Relaxed point defects in CoAl2 (Fd-3m)

Each is one defect in a periodic cell, named by the atoms that it adds and removes. Nearby atoms may have rearranged, and its site needn't be the most stable one. Unless it was free, the lattice is the bulk crystal's, which may come from another functional.

One Co vacancy (Al64Co31), relaxed in r2SCAN:
95
Lattice="0 10.777 0 -10.777 0 0 0 0 10.777" pbc="T T T"
Al -5.388 5.389 0.021
Al -2.698 8.079 0.002
Al -8.137 2.64 0.077
Co -8.428 0.295 0.295
Co -10.482 2.349 0.295
Co -3.031 5.724 0.351
Co -5.053 7.746 0.351
Al -1.357 4.03 0.802
Al -6.747 9.42 0.802
Al -6.116 1.316 1.316
Al -1.895 1.344 1.344
Al -9.461 4.661 1.316
Al -0.801 6.723 1.35
Al -9.433 8.882 1.344
Al -4.054 9.976 1.35
Al -4.041 3.517 1.364
Al -7.26 6.736 1.364
Al -1.365 9.412 1.892
Al -6.721 4.056 1.97
Co -10.482 0.295 2.349
Co -5.019 5.758 2.368
Co -3.036 7.741 2.36
Al -8.137 0.077 2.64
Al -10.7 2.64 2.64
Al -2.661 5.384 2.707
Al -5.393 8.116 2.707
Co -2.339 3.028 3.028
Co -0.279 4.988 3.032
Co -7.749 8.438 3.028
Co -5.789 10.498 3.032
Al -4.041 1.364 3.517
Al -9.413 6.736 3.517
Al -1.357 0.802 4.03
Al -1.335 7.272 4.043
Al -9.975 9.42 4.03
Al -3.505 9.442 4.043
Al -6.721 1.97 4.056
Al -8.807 4.056 4.056
Al -4.573 4.056 4.056
Al -6.721 6.204 4.056
Al -4.03 6.747 4.587
Al -9.461 1.316 4.661
Co -0.279 3.032 4.988
Co -7.745 10.498 4.988
Co -2.339 5.057 5.057
Co -5.719 8.438 5.057
Al -5.388 0.021 5.389
Al -2.661 2.707 5.384
Al -10.756 5.389 5.389
Al -8.07 8.116 5.384
Co -3.031 0.351 5.724
Co -10.426 7.746 5.724
Co -5.019 2.368 5.758
Co -8.409 5.758 5.758
Al -6.721 4.056 6.204
Al -1.342 9.435 6.193
Al -0.801 1.35 6.723
Al -7.26 1.364 6.736
Al -9.413 3.517 6.736
Al -4.03 4.587 6.747
Al -6.19 6.747 6.747
Al -1.883 6.737 6.737
Al -4.04 8.894 6.737
Al -9.427 9.976 6.723
Al -1.335 4.043 7.272
Al -6.734 9.442 7.272
Co -5.053 0.351 7.746
Co -3.036 2.36 7.741
Co -10.426 5.724 7.746
Co -8.417 7.741 7.741
Al -2.698 0.002 8.079
Al -5.393 2.707 8.116
Al -8.07 5.384 8.116
Al -10.775 8.079 8.079
Co -7.749 3.028 8.438
Co -5.719 5.057 8.438
Co -2.354 8.423 8.423
Co -0.34 10.437 8.415
Al -9.433 1.344 8.882
Al -4.04 6.737 8.894
Al -6.747 0.802 9.42
Al -1.365 1.892 9.412
Al -9.975 4.03 9.42
Al -3.505 4.043 9.442
Al -1.342 6.193 9.435
Al -6.734 7.272 9.442
Al -8.885 9.412 9.412
Al -4.584 9.435 9.435
Al -4.054 1.35 9.976
Al -9.427 6.723 9.976
Co -0.34 8.415 10.437
Co -2.362 10.437 10.437
Co -5.789 3.032 10.498
Co -7.745 4.988 10.498
Al -0.007 10.77 10.77
